Relaxed point defects in SnHf2O6 (P42/mnm)

Each is one defect in a periodic cell, named by the atoms that it adds and removes. Nearby atoms may have rearranged, and its site needn't be the most stable one. Unless it was free, the lattice is the bulk crystal's, which may come from another functional.

One Hf vacancy (Hf15O48Sn8, charge -4), loosely relaxed in r2SCAN:
71
Lattice="9.6336 0 0 0 9.6336 0 0 0 9.6462" pbc="T T T"
Sn 4.817 0.001 0
Sn 0 4.818 -0.001
O 8.611 1.026 1.346
O 1.025 8.61 1.347
O 3.866 0.908 1.598
Hf 7.28 2.356 1.623
O 0.908 3.865 1.597
O 5.755 3.88 1.588
O 3.879 5.758 1.588
O 8.728 5.771 1.599
Hf 2.354 7.281 1.622
O 5.77 8.727 1.597
Hf 2.324 2.323 1.668
Hf 7.312 7.311 1.665
Hf 4.819 0 3.223
O 1.533 1.536 3.238
O 6.244 1.494 3.223
O 3.369 3.371 3.219
O 8.141 3.392 3.223
Hf 0.002 4.816 3.224
Hf 4.818 4.818 3.169
O 1.497 6.242 3.223
O 6.266 6.267 3.219
O 3.393 8.14 3.223
O 8.098 8.103 3.237
O 3.889 0.928 4.835
Sn 2.386 2.386 4.81
Sn 7.211 2.425 4.835
O 0.927 3.888 4.838
O 5.755 3.881 4.819
O 8.708 5.748 4.835
O 3.881 5.756 4.819
Sn 2.424 7.212 4.836
Sn 7.25 7.25 4.812
O 5.747 8.708 4.837
O 8.583 1.054 5.033
O 1.052 8.583 5.029
Hf 0.003 -0.001 6.256
Hf 4.816 0.002 6.431
O 1.494 1.492 6.447
O 3.349 3.349 6.402
Hf -0.001 4.82 6.431
Hf 4.818 4.818 6.426
O 6.287 6.286 6.403
O 8.143 8.144 6.447
O 6.199 1.529 6.465
O 8.106 3.438 6.466
O 1.528 6.199 6.466
O 3.436 8.108 6.467
O 3.854 0.915 8.049
O 8.693 0.943 8.026
Hf 7.255 2.38 8.045
O 0.913 3.853 8.048
O 5.747 3.886 8.028
O 3.887 5.748 8.028
O 8.722 5.783 8.049
Hf 2.379 7.256 8.046
O 0.942 8.693 8.026
O 5.782 8.723 8.048
Hf 2.418 2.419 8.055
Hf 7.217 7.218 8.055
Sn 0.002 0 9.645
O 1.49 1.491 9.615
O 6.215 1.517 9.622
O 3.352 3.354 9.644
O 8.117 3.421 9.621
Sn 4.817 4.818 9.644
O 1.518 6.213 9.622
O 6.282 6.282 9.642
O 3.421 8.118 9.621
O 8.144 8.147 9.614

One Hf vacancy (Hf15O48Sn8, charge -3, atomic moments summing to 0.8 μB), loosely relaxed in r2SCAN:
71
Lattice="9.6336 0 0 0 9.6336 0 0 0 9.6462" pbc="T T T"
Sn 4.817 0.001 0
Sn 0.002 4.819 0
O 8.614 1.023 1.357
O 1.021 8.613 1.355
O 3.864 0.912 1.6
Hf 7.268 2.368 1.623
O 0.91 3.864 1.599
O 5.756 3.879 1.586
O 3.879 5.757 1.587
O 8.724 5.771 1.6
Hf 2.361 7.275 1.622
O 5.771 8.725 1.599
Hf 2.332 2.332 1.659
Hf 7.303 7.304 1.658
Hf 4.819 -0.001 3.223
O 1.524 1.531 3.242
O 6.251 1.493 3.224
O 3.367 3.365 3.217
O 8.143 3.386 3.224
Hf 0.003 4.818 3.223
Hf 4.818 4.818 3.165
O 1.493 6.249 3.224
O 6.27 6.268 3.217
O 3.387 8.143 3.224
O 8.104 8.111 3.241
O 3.886 0.931 4.833
Sn 2.392 2.394 4.815
Sn 7.198 2.439 4.83
O 0.928 3.888 4.836
O 5.75 3.885 4.818
O 3.887 5.749 4.817
O 8.706 5.75 4.833
Sn 2.439 7.197 4.829
Sn 7.242 7.244 4.814
O 5.748 8.708 4.836
O 8.586 1.051 5.027
O 1.053 8.582 5.032
Hf 0.003 0 6.282
Hf 4.815 0.003 6.431
O 1.488 1.487 6.443
O 3.35 3.349 6.406
Hf 4.818 4.818 6.43
Hf 9.633 4.821 6.43
O 6.287 6.286 6.406
O 8.149 8.149 6.442
O 6.214 1.522 6.456
O 8.113 3.423 6.456
O 1.523 6.212 6.456
O 3.423 8.113 6.457
O 3.855 0.917 8.048
O 8.694 0.942 8.026
Hf 7.254 2.382 8.046
O 0.915 3.857 8.046
O 5.752 3.883 8.031
O 3.886 5.75 8.03
O 8.719 5.781 8.048
Hf 2.385 7.251 8.047
O 0.943 8.692 8.023
O 5.778 8.72 8.047
Hf 2.419 2.422 8.057
Hf 7.214 7.217 8.056
O 1.485 1.489 9.618
O 6.223 1.51 9.626
O 3.351 3.353 9.644
O 8.125 3.413 9.626
Sn 4.817 4.818 9.644
O 1.513 6.22 9.625
O 6.283 6.284 9.643
O 3.415 8.123 9.624
O 8.146 8.151 9.617
Sn 0.004 9.632 9.642

One interstitial O atom (Hf16O49Sn8, charge -1, atomic moments summing to 0.9 μB), loosely relaxed in r2SCAN:
73
Lattice="9.6336 0 0 0 9.6336 0 0 0 9.6462" pbc="T T T"
O 1.473 1.42 0.023
O 8.17 3.326 0.034
Sn 0.005 4.794 0.006
Sn 4.814 4.779 0
O 6.28 6.274 0.028
O 3.34 8.169 0.043
O 4.149 1.145 1.428
O 0.802 8.488 1.519
O 8.74 0.913 1.595
Hf 7.183 2.306 1.603
O 5.761 3.833 1.588
O 0.979 3.901 1.579
O 3.861 5.679 1.599
O 8.718 5.762 1.607
Hf 2.373 7.133 1.587
Hf 7.244 7.276 1.626
O 5.736 8.706 1.614
Hf 2.399 2.328 1.66
O 2.272 0.528 2.739
Hf 0.178 0.021 3.174
Hf 4.575 0.075 3.152
O 6.236 1.445 3.229
O 3.384 3.282 3.246
O 8.146 3.311 3.199
Hf 4.857 4.786 3.209
Hf 9.625 4.754 3.214
O 1.459 6.259 3.231
O 6.295 6.277 3.202
O 3.435 7.992 3.194
O 8.216 8.187 3.211
O 1.043 1.972 3.409
O 8.682 0.855 4.806
Sn 7.232 2.337 4.799
O 5.774 3.844 4.827
O 3.875 5.682 4.823
O 8.67 5.762 4.8
Sn 2.426 7.164 4.819
Sn 7.223 7.288 4.783
O 0.992 8.678 4.822
O 5.715 8.729 4.753
O 3.846 0.986 4.884
Sn 2.405 2.498 4.897
O 1.003 4.026 4.895
O 6.318 1.448 6.44
O 1.455 1.482 6.426
O 8.187 3.332 6.368
Hf 4.853 4.797 6.425
Hf 9.604 4.869 6.429
O 6.288 6.292 6.376
O 3.378 8.129 6.391
O 8.16 8.146 6.435
Hf 0.005 9.613 6.393
Hf 4.841 9.628 6.376
O 3.362 3.361 6.493
O 1.464 6.309 6.453
O 3.871 0.905 8.018
O 8.75 0.943 8.02
Hf 7.303 2.428 8.025
O 0.893 3.842 8.032
O 5.8 3.877 8.048
O 3.933 5.769 8.041
Hf 2.459 7.245 8.034
Hf 7.183 7.176 8.036
O 5.722 8.639 8.007
O 0.96 8.679 8.028
Hf 2.392 2.378 8.08
O 8.662 5.734 8.074
O 6.397 1.402 9.557
O 3.316 3.339 9.639
O 1.508 6.235 9.579
O 8.104 8.178 9.594
Sn 4.87 9.61 9.597
Sn 9.623 9.586 9.619

One interstitial Hf atom (Hf17O48Sn8, charge +4), loosely relaxed in r2SCAN:
73
Lattice="9.6336 0 0 0 9.6336 0 0 0 9.6462" pbc="T T T"
O 8.138 3.371 0.034
O 6.314 6.26 0.035
O 1.649 1.386 0.241
O 3.166 8.245 0.243
O 8.68 0.948 1.567
O 4.078 1.086 1.605
Hf 7.182 2.432 1.577
Hf 2.602 2.91 1.569
O 5.684 3.829 1.592
O 1.054 4.118 1.572
O 3.765 5.517 1.573
O 8.768 5.802 1.593
Hf 2.21 6.715 1.566
Hf 7.27 7.2 1.577
O 0.74 8.544 1.605
O 5.769 8.682 1.568
Hf 2.409 9.632 1.648
O 1.609 1.357 2.998
O 3.206 8.274 3
O 8.136 3.342 3.194
O 6.316 6.288 3.195
Hf 9.368 0.061 3.295
O 6.414 1.41 3.252
O 3.373 3.394 3.318
Hf 4.904 4.84 3.271
Hf 9.547 4.789 3.272
O 1.445 6.239 3.32
O 8.038 8.22 3.253
Hf 5.085 9.571 3.296
O 3.938 0.906 4.718
O 0.88 8.724 4.719
Sn 2.44 2.348 4.794
O 0.933 3.79 4.773
O 5.729 3.884 4.84
O 8.722 5.747 4.839
O 3.887 5.843 4.773
Sn 2.376 7.282 4.8
O 8.697 1.006 4.897
Sn 7.212 2.461 4.855
Sn 7.239 7.169 4.857
O 5.754 8.624 4.898
Hf 4.791 0.048 6.425
O 1.55 1.378 6.361
O 6.271 1.485 6.437
O 3.324 3.309 6.446
O 8.182 3.388 6.387
Hf 0.087 4.78 6.424
Hf 4.728 4.851 6.424
O 6.268 6.242 6.389
O 1.494 6.319 6.448
O 8.179 8.147 6.438
O 3.268 8.253 6.363
Hf 0.025 9.584 6.426
O 8.769 1.038 7.992
Hf 2.383 2.325 8.001
Hf 7.256 2.486 7.975
O 5.782 3.923 7.984
O 8.669 5.707 7.983
Hf 7.194 7.145 7.976
Hf 2.434 7.306 8.002
O 5.682 8.594 7.992
O 3.862 0.855 8.111
O 0.888 3.756 8.063
O 3.928 5.874 8.064
O 0.955 8.776 8.11
O 3.398 3.397 9.471
O 1.416 6.233 9.468
Sn 9.441 0.008 9.588
O 6.382 1.462 9.578
Sn 4.896 4.819 9.581
Sn 9.553 4.812 9.581
O 8.069 8.17 9.578
Sn 5.011 9.625 9.588

One interstitial Sn atom (Hf16O48Sn9, charge +4), loosely relaxed in r2SCAN:
73
Lattice="9.6336 0 0 0 9.6336 0 0 0 9.6462" pbc="T T T"
O 8.141 3.367 0.027
O 6.31 6.264 0.028
O 1.615 1.37 0.235
O 3.203 8.259 0.236
O 8.669 0.941 1.57
O 4.06 1.077 1.592
Hf 7.185 2.431 1.574
Hf 2.581 2.897 1.577
O 5.689 3.832 1.591
O 1.043 4.11 1.572
O 3.774 5.52 1.572
O 8.761 5.799 1.591
Hf 2.236 6.732 1.576
Hf 7.266 7.2 1.574
O 0.759 8.553 1.592
O 5.781 8.69 1.57
Sn 2.409 -0.001 1.65
O 1.586 1.383 2.994
O 3.231 8.247 2.994
O 6.394 1.416 3.246
O 8.135 3.339 3.196
O 6.316 6.291 3.197
O 8.058 8.214 3.247
Hf 9.374 0.07 3.294
O 3.372 3.394 3.312
Hf 4.907 4.839 3.269
Hf 9.545 4.79 3.268
O 1.445 6.238 3.313
Hf 5.078 9.561 3.294
O 3.927 0.896 4.714
O 0.891 8.734 4.715
Sn 2.444 2.35 4.796
O 0.932 3.787 4.769
O 5.728 3.889 4.841
O 8.723 5.743 4.841
O 3.885 5.843 4.77
Sn 2.373 7.281 4.798
O 8.687 1.002 4.893
Sn 7.203 2.461 4.852
Sn 7.247 7.17 4.853
O 5.763 8.628 4.894
Hf 4.789 0.043 6.427
O 1.545 1.386 6.363
O 6.262 1.487 6.432
O 3.326 3.314 6.444
O 8.179 3.384 6.389
Hf 0.084 4.771 6.424
Hf 4.733 4.861 6.424
O 6.272 6.247 6.39
O 1.49 6.317 6.445
O 8.188 8.145 6.433
O 3.272 8.245 6.364
Hf 0.026 9.589 6.427
O 8.756 1.03 7.988
Hf 2.394 2.332 7.997
Hf 7.246 2.479 7.977
O 5.776 3.92 7.983
O 8.674 5.71 7.983
Hf 7.203 7.152 7.977
Hf 2.424 7.299 7.998
O 5.695 8.602 7.988
O 3.86 0.859 8.104
O 0.893 3.758 8.066
O 3.924 5.873 8.066
O 0.957 8.772 8.104
O 3.39 3.391 9.483
O 1.425 6.24 9.483
Sn 9.453 0.02 9.586
O 6.363 1.464 9.583
Sn 4.893 4.814 9.582
Sn 9.557 4.816 9.582
O 8.088 8.167 9.583
Sn 4.998 9.611 9.586

One interstitial Sn atom (Hf16O48Sn9, charge +2), loosely relaxed in r2SCAN:
73
Lattice="9.6336 0 0 0 9.6336 0 0 0 9.6462" pbc="T T T"
O 8.193 3.324 0.042
O 6.29 6.324 0.062
O 1.684 1.97 0.158
O 3.213 8.256 0.194
Sn 2.047 0.187 1.127
O 3.866 0.989 1.54
Hf 2.725 3.105 1.519
Hf 7.204 2.361 1.609
O 5.741 3.836 1.598
O 1.059 4.163 1.603
O 3.695 5.327 1.601
O 8.707 5.783 1.597
Hf 7.268 7.255 1.618
O 5.788 8.737 1.582
O 8.559 0.83 1.67
Hf 2.301 6.82 1.715
O 0.966 8.355 2.086
O 1.542 1.409 2.944
O 3.404 8.055 3.096
O 6.222 1.477 3.237
O 8.134 3.317 3.202
O 6.291 6.304 3.184
Hf 9.51 0.007 3.282
Hf 4.945 4.792 3.298
Hf 9.535 4.793 3.258
O 8.108 8.171 3.268
Hf 4.863 9.557 3.257
O 3.447 3.329 3.37
O 1.511 6.113 3.395
O 3.825 0.85 4.781
O 8.665 0.953 4.844
Sn 2.376 2.323 4.755
Sn 7.196 2.39 4.838
O 0.886 3.769 4.771
O 3.934 5.793 4.784
O 8.692 5.758 4.835
Sn 7.217 7.215 4.838
Sn 2.434 7.255 4.818
O 0.958 8.708 4.824
O 5.754 8.694 4.839
O 5.804 3.899 4.872
Hf 4.783 0.019 6.427
O 1.485 1.459 6.392
O 3.355 3.343 6.365
O 8.2 3.333 6.381
Hf 0.053 4.78 6.399
Hf 4.742 4.854 6.427
O 1.547 6.223 6.429
O 6.251 6.288 6.366
O 3.367 8.154 6.403
O 8.14 8.155 6.437
Hf 0.014 9.598 6.402
O 6.232 1.495 6.451
O 8.675 0.979 7.949
O 0.946 8.631 7.882
Hf 2.433 2.443 7.962
Hf 7.254 2.488 7.987
O 0.941 3.884 8.035
O 5.885 3.998 7.968
O 8.652 5.705 7.997
Hf 7.18 7.143 7.965
Hf 2.396 7.236 8.005
O 5.708 8.628 8.013
O 3.805 0.854 8.093
O 3.962 5.863 8.071
O 3.585 3.436 9.387
Sn 9.394 9.594 9.517
O 6.313 1.488 9.582
Sn 4.975 4.847 9.591
Sn 9.585 4.832 9.603
O 1.427 6.303 9.583
O 8.067 8.116 9.57
Sn 4.951 9.618 9.6

One interstitial Sn atom (Hf16O48Sn9, charge +3, atomic moments summing to 0.9 μB), loosely relaxed in r2SCAN:
73
Lattice="9.6336 0 0 0 9.6336 0 0 0 9.6462" pbc="T T T"
O 8.148 3.354 0.036
O 6.31 6.267 0.045
O 1.768 1.576 0.249
O 3.187 8.279 0.219
Hf 2.682 2.995 1.547
Sn 2.329 0.056 1.564
O 4.049 1.067 1.598
Hf 7.181 2.408 1.588
O 5.665 3.816 1.586
O 1.056 4.104 1.577
O 3.725 5.448 1.586
O 8.762 5.791 1.594
Hf 2.237 6.767 1.61
Hf 7.276 7.21 1.585
O 5.787 8.693 1.572
O 8.6 0.923 1.663
O 0.799 8.448 1.804
O 1.583 1.392 3
O 3.248 8.261 2.98
O 8.104 3.367 3.196
O 6.31 6.284 3.187
Hf 9.407 0.032 3.289
O 6.311 1.459 3.256
Hf 4.917 4.822 3.278
Hf 9.554 4.776 3.265
O 1.476 6.194 3.338
O 8.06 8.189 3.26
Hf 5.027 9.562 3.283
O 3.402 3.376 3.356
O 3.9 0.872 4.742
Sn 2.425 2.33 4.79
Sn 7.198 2.449 4.848
O 0.915 3.77 4.77
O 8.727 5.744 4.836
O 3.902 5.85 4.759
Sn 7.238 7.165 4.848
Sn 2.388 7.286 4.797
O 0.909 8.717 4.758
O 8.672 0.998 4.861
O 5.745 3.902 4.857
O 5.766 8.636 4.873
Hf 4.801 0.029 6.424
O 1.526 1.408 6.377
O 6.245 1.497 6.431
O 3.33 3.323 6.424
O 8.177 3.383 6.382
Hf 0.084 4.764 6.416
Hf 4.716 4.866 6.423
O 6.264 6.25 6.379
O 1.526 6.267 6.433
O 8.166 8.136 6.43
O 3.318 8.21 6.365
Hf 0.005 9.598 6.416
O 8.69 1.012 7.921
Hf 2.409 2.346 7.999
Hf 7.241 2.487 7.974
O 5.8 3.951 7.968
O 8.675 5.701 7.987
Hf 7.2 7.141 7.971
Hf 2.406 7.294 7.987
O 5.7 8.6 7.999
O 0.961 8.722 7.977
O 3.867 0.858 8.092
O 0.899 3.772 8.063
O 3.945 5.893 8.063
O 3.448 3.449 9.421
O 1.424 6.257 9.508
Sn 9.408 0.01 9.559
O 6.353 1.466 9.578
Sn 4.915 4.839 9.575
Sn 9.57 4.808 9.589
O 8.061 8.13 9.574
Sn 4.988 9.61 9.592

O in place of one Hf atom (Hf15O49Sn8, charge -2, atomic moments summing to 1.8 μB), loosely relaxed in r2SCAN:
72
Lattice="9.6336 0 0 0 9.6336 0 0 0 9.6462" pbc="T T T"
Sn 4.833 0.021 0.001
O 6.233 1.527 0
O 3.333 3.334 0.02
Sn 0.02 4.834 0.001
O 1.526 6.234 0
O 8.125 8.126 0.018
O 8.625 1.015 1.391
O 1.013 8.626 1.392
Hf 7.122 7.121 1.475
O 3.875 0.909 1.603
Hf 7.294 2.384 1.621
O 0.909 3.876 1.602
O 5.799 3.944 1.595
O 3.944 5.8 1.595
O 8.696 5.792 1.607
Hf 2.384 7.294 1.621
O 5.79 8.696 1.607
Hf 2.301 2.3 1.659
Hf 4.814 0.023 3.219
O 1.531 1.532 3.245
O 6.267 1.501 3.221
O 3.38 3.381 3.212
O 8.149 3.404 3.239
Hf 0.023 4.813 3.219
Hf 4.797 4.797 3.189
O 1.5 6.267 3.22
O 6.358 6.358 3.234
O 3.403 8.15 3.238
O 8.223 8.223 3.18
O 9.144 9.135 3.205
O 3.906 0.936 4.835
Sn 2.391 2.392 4.815
Sn 7.214 2.443 4.837
O 0.935 3.907 4.836
O 5.772 3.915 4.817
O 3.914 5.774 4.818
O 8.705 5.807 4.817
Sn 2.442 7.214 4.837
O 5.806 8.705 4.818
Sn 7.169 7.17 4.9
O 8.592 1.033 5.017
O 1.031 8.593 5.016
Hf 0.029 0.03 6.28
Hf 4.827 0.021 6.438
O 1.496 1.496 6.45
O 3.341 3.342 6.397
Hf 0.018 4.83 6.437
O 8.145 8.146 6.391
O 6.219 1.541 6.453
O 8.125 3.438 6.461
Hf 4.791 4.794 6.452
O 1.539 6.22 6.452
O 6.266 6.267 6.475
O 3.436 8.127 6.461
O 3.872 0.93 8.044
O 8.669 0.914 8.037
O 0.928 3.873 8.042
O 5.726 3.864 8.045
O 3.863 5.729 8.045
Hf 7.276 7.278 8.013
O 0.912 8.67 8.038
Hf 2.411 2.413 8.069
Hf 7.258 2.391 8.051
O 8.741 5.813 8.052
Hf 2.388 7.26 8.05
O 5.812 8.742 8.051
O 1.472 1.473 9.612
O 8.148 3.423 9.62
Sn 4.773 4.773 9.644
O 6.264 6.265 9.571
O 3.421 8.15 9.62
Sn 9.625 9.626 9.645

O in place of one Hf atom (Hf15O49Sn8, charge -4), loosely relaxed in r2SCAN:
72
Lattice="9.6336 0 0 0 9.6336 0 0 0 9.6462" pbc="T T T"
O 3.349 3.331 0.007
O 8.618 1.02 1.331
O 1.03 8.611 1.321
O 3.89 0.901 1.586
Hf 7.29 2.35 1.61
O 0.916 3.842 1.61
O 5.748 3.862 1.58
O 3.869 5.749 1.577
O 8.739 5.74 1.565
Hf 2.358 7.288 1.61
O 5.805 8.729 1.608
Hf 2.323 2.295 1.665
Hf 7.302 7.261 1.652
Hf 4.792 4.808 3.147
Hf 4.823 0.006 3.221
O 1.572 1.478 3.237
O 6.253 1.521 3.243
O 3.366 3.344 3.217
O 8.111 3.435 3.197
Hf 0.001 4.839 3.22
O 6.247 6.242 3.214
O 1.492 6.263 3.217
O 8.172 7.943 3.217
O 3.411 8.14 3.205
O 8.502 0.259 4.495
Sn 2.378 2.361 4.816
Sn 7.165 2.518 4.819
O 0.943 3.892 4.823
O 5.713 3.905 4.823
O 3.873 5.741 4.801
O 8.707 5.718 4.848
Sn 2.464 7.196 4.827
Sn 7.246 7.218 4.81
O 5.753 8.673 4.809
O 3.919 0.921 4.851
O 8.926 1.593 5.114
O 1.178 8.612 5.089
Hf 9.62 9.606 6.213
O 6.305 1.472 6.395
O 3.341 3.347 6.396
Hf 0.02 4.811 6.432
Hf 4.783 4.833 6.438
O 6.271 6.278 6.408
Hf 4.852 9.603 6.423
O 1.539 1.448 6.467
O 8.054 3.516 6.495
O 1.545 6.193 6.459
O 3.503 8.064 6.482
O 8.173 8.074 6.458
O 3.909 0.914 8.031
O 8.689 0.929 7.989
Hf 2.437 2.386 8.049
Hf 7.265 2.384 8.035
O 0.928 3.826 8.04
O 5.718 3.85 8.011
O 3.874 5.733 8.044
Hf 2.376 7.26 8.037
O 0.921 8.669 7.997
O 5.824 8.719 8.05
O 8.752 5.773 8.06
Hf 7.236 7.185 8.056
O 1.498 1.463 9.603
O 6.228 1.516 9.614
O 8.129 3.406 9.608
Sn 0.032 4.79 9.641
Sn 4.807 4.789 9.64
O 1.533 6.206 9.618
O 6.279 6.246 9.635
O 3.432 8.123 9.61
O 8.143 8.126 9.617
Sn 4.847 9.621 9.642
Sn 9.624 9.621 9.617

O in place of one Hf atom (Hf15O49Sn8, charge -1, atomic moments summing to 0.9 μB), loosely relaxed in r2SCAN:
72
Lattice="9.6336 0 0 0 9.6336 0 0 0 9.6462" pbc="T T T"
Sn 4.82 0.029 0.015
O 1.482 1.422 0.003
O 3.331 3.347 0.012
O 1.481 6.298 0.052
O 3.306 8.21 0.071
O 8.634 1.031 1.395
Hf 7.157 7.151 1.481
O 3.887 0.941 1.608
Hf 7.284 2.386 1.608
O 0.92 3.888 1.602
O 5.79 3.952 1.588
O 3.943 5.788 1.618
O 8.68 5.754 1.587
O 5.775 8.693 1.612
Hf 2.32 2.335 1.669
Hf 2.495 7.141 1.659
O 0.663 8.511 1.703
O 9.595 8.887 2.879
O 8.424 8.123 3.028
Hf 4.811 0.043 3.223
O 1.568 1.521 3.244
O 6.241 1.528 3.212
O 3.4 3.396 3.224
O 8.127 3.412 3.233
Hf 4.868 4.756 3.233
Hf 9.631 4.807 3.218
O 1.505 6.257 3.234
O 6.382 6.374 3.231
O 3.362 8.166 3.225
Sn 2.399 2.399 4.821
Sn 7.222 2.425 4.833
O 0.932 3.904 4.83
O 3.921 5.782 4.801
O 8.72 5.813 4.826
O 5.817 8.716 4.8
O 3.904 0.933 4.851
O 5.773 3.913 4.855
Sn 2.447 7.206 4.854
Sn 7.219 7.212 4.875
O 8.595 1.013 4.952
O 1.027 8.576 5.016
Hf 9.625 0.066 6.247
Hf 4.836 0.015 6.442
O 1.487 1.497 6.449
O 6.218 1.532 6.447
O 3.331 3.362 6.418
O 8.125 3.438 6.447
Hf 0.019 4.821 6.438
O 6.264 6.293 6.439
O 8.144 8.169 6.407
Hf 4.767 4.839 6.458
O 1.54 6.229 6.481
O 3.414 8.132 6.477
O 3.867 0.925 8.046
O 8.65 0.967 7.974
Hf 7.219 2.434 8.035
O 5.718 3.891 8.026
O 8.731 5.808 8.045
Hf 7.25 7.255 8.003
Hf 2.407 2.4 8.068
O 0.928 3.872 8.061
O 3.859 5.777 8.084
Hf 2.365 7.285 8.066
O 0.89 8.701 8.101
O 5.766 8.712 8.074
Sn 9.53 0.075 9.578
O 6.231 1.53 9.635
O 8.131 3.42 9.612
Sn 0.001 4.829 9.645
Sn 4.79 4.77 9.636
O 6.265 6.267 9.583
O 8.124 8.157 9.631

O in place of one Hf atom (Hf15O49Sn8, charge -3, atomic moments summing to 0.9 μB), loosely relaxed in r2SCAN:
72
Lattice="9.6336 0 0 0 9.6336 0 0 0 9.6462" pbc="T T T"
Sn 9.616 0.004 0.015
O 8.613 1.027 1.386
O 1.023 8.62 1.354
O 3.898 0.906 1.593
Hf 7.282 2.368 1.598
O 0.918 3.844 1.601
O 5.745 3.872 1.589
O 8.741 5.743 1.573
O 3.865 5.761 1.556
Hf 2.352 7.298 1.608
O 5.811 8.733 1.601
Hf 2.329 2.297 1.666
Hf 7.312 7.268 1.65
Hf 4.764 4.844 3.131
O 1.557 1.497 3.243
O 6.275 1.519 3.25
O 3.367 3.355 3.215
O 8.115 3.435 3.207
Hf 0.023 4.833 3.211
O 6.259 6.249 3.209
O 1.5 6.265 3.224
O 8.17 7.975 3.234
O 3.408 8.146 3.21
Hf 4.839 9.63 3.215
O 8.341 0.175 4.606
O 3.928 0.923 4.844
Sn 2.409 2.367 4.816
Sn 7.119 2.586 4.8
O 0.939 3.866 4.82
O 5.683 3.95 4.816
O 8.712 5.706 4.847
O 3.865 5.764 4.803
Sn 2.457 7.215 4.823
Sn 7.244 7.18 4.816
O 5.771 8.668 4.813
O 8.881 1.402 4.944
O 1.125 8.622 5.058
Hf 0.076 9.545 6.332
O 6.329 1.476 6.363
O 3.338 3.351 6.401
O 8.12 3.418 6.425
Hf 0.044 4.807 6.427
Hf 4.765 4.848 6.437
O 6.272 6.277 6.416
Hf 4.861 9.604 6.42
O 1.515 1.461 6.457
O 1.545 6.209 6.452
O 3.476 8.089 6.468
O 8.178 8.082 6.462
O 3.912 0.92 8.021
O 8.697 0.93 8.009
Hf 7.261 2.382 8.036
O 0.933 3.832 8.041
O 5.74 3.861 7.994
O 8.736 5.751 8.04
O 0.943 8.681 8.014
O 5.822 8.721 8.046
Hf 2.44 2.391 8.064
O 3.881 5.742 8.052
Hf 2.408 7.241 8.055
Hf 7.235 7.185 8.067
O 1.494 1.46 9.609
O 6.236 1.515 9.603
O 3.361 3.335 9.641
O 8.134 3.403 9.597
Sn 0.027 4.797 9.637
Sn 4.826 4.785 9.639
O 1.518 6.222 9.612
O 6.286 6.253 9.642
O 3.425 8.139 9.611
O 8.161 8.131 9.617
Sn 4.845 9.629 9.639

O in place of one Hf atom (Hf15O49Sn8, charge +1, atomic moments summing to 0.7 μB), loosely relaxed in r2SCAN:
72
Lattice="9.6336 0 0 0 9.6336 0 0 0 9.6462" pbc="T T T"
O 1.457 1.491 0.009
O 6.286 1.487 0.041
O 3.356 3.333 0.002
Sn 0.023 4.816 0.021
O 1.511 6.243 0.009
O 8.182 8.116 0.003
O 8.21 3.303 0.069
Hf 7.143 7.145 1.477
O 1.039 8.691 1.451
O 3.862 0.925 1.626
Hf 2.44 2.408 1.564
Hf 7.123 2.497 1.647
O 0.953 3.853 1.632
O 5.766 3.942 1.628
O 3.936 5.781 1.574
O 8.689 5.762 1.621
Hf 2.392 7.292 1.612
O 5.754 8.683 1.58
O 8.498 0.658 1.675
O 8.875 9.585 2.813
O 8.128 8.476 2.993
O 6.26 1.508 3.234
O 8.191 3.329 3.226
O 3.361 3.373 3.221
Hf 0.039 4.833 3.227
Hf 4.735 4.904 3.234
O 1.521 6.253 3.212
O 6.365 6.384 3.235
O 3.42 8.124 3.231
Hf 4.838 9.609 3.221
O 1.367 1.582 3.272
O 3.874 0.925 4.812
Sn 7.169 2.516 4.829
O 0.941 3.864 4.826
O 5.746 3.946 4.791
O 8.714 5.807 4.803
Sn 2.42 7.233 4.829
O 5.814 8.702 4.825
Sn 2.458 2.437 4.858
O 3.896 5.775 4.861
Sn 7.193 7.185 4.899
O 1.04 8.649 4.941
O 8.442 0.949 5.092
Hf 0.115 9.565 6.336
O 1.474 1.496 6.421
O 6.304 1.487 6.431
O 3.375 3.343 6.445
Hf 0.017 4.827 6.447
O 1.515 6.234 6.433
O 8.185 8.147 6.396
Hf 4.817 9.62 6.438
O 8.13 3.41 6.453
Hf 4.841 4.795 6.466
O 6.294 6.267 6.467
O 3.427 8.122 6.451
O 3.887 0.942 8.042
Hf 2.386 2.391 8.035
O 3.889 5.715 8.042
Hf 2.441 7.188 8.042
Hf 7.278 7.264 8.012
O 0.976 8.653 7.992
O 5.81 8.729 8.039
O 8.725 0.892 8.117
Hf 7.303 2.368 8.067
O 5.782 3.845 8.073
O 0.931 3.866 8.051
O 8.718 5.759 8.064
Sn 4.824 -0.001 9.638
Sn 4.804 4.799 9.63
O 6.279 6.268 9.574
O 3.402 8.142 9.611
Sn 0.089 9.54 9.602
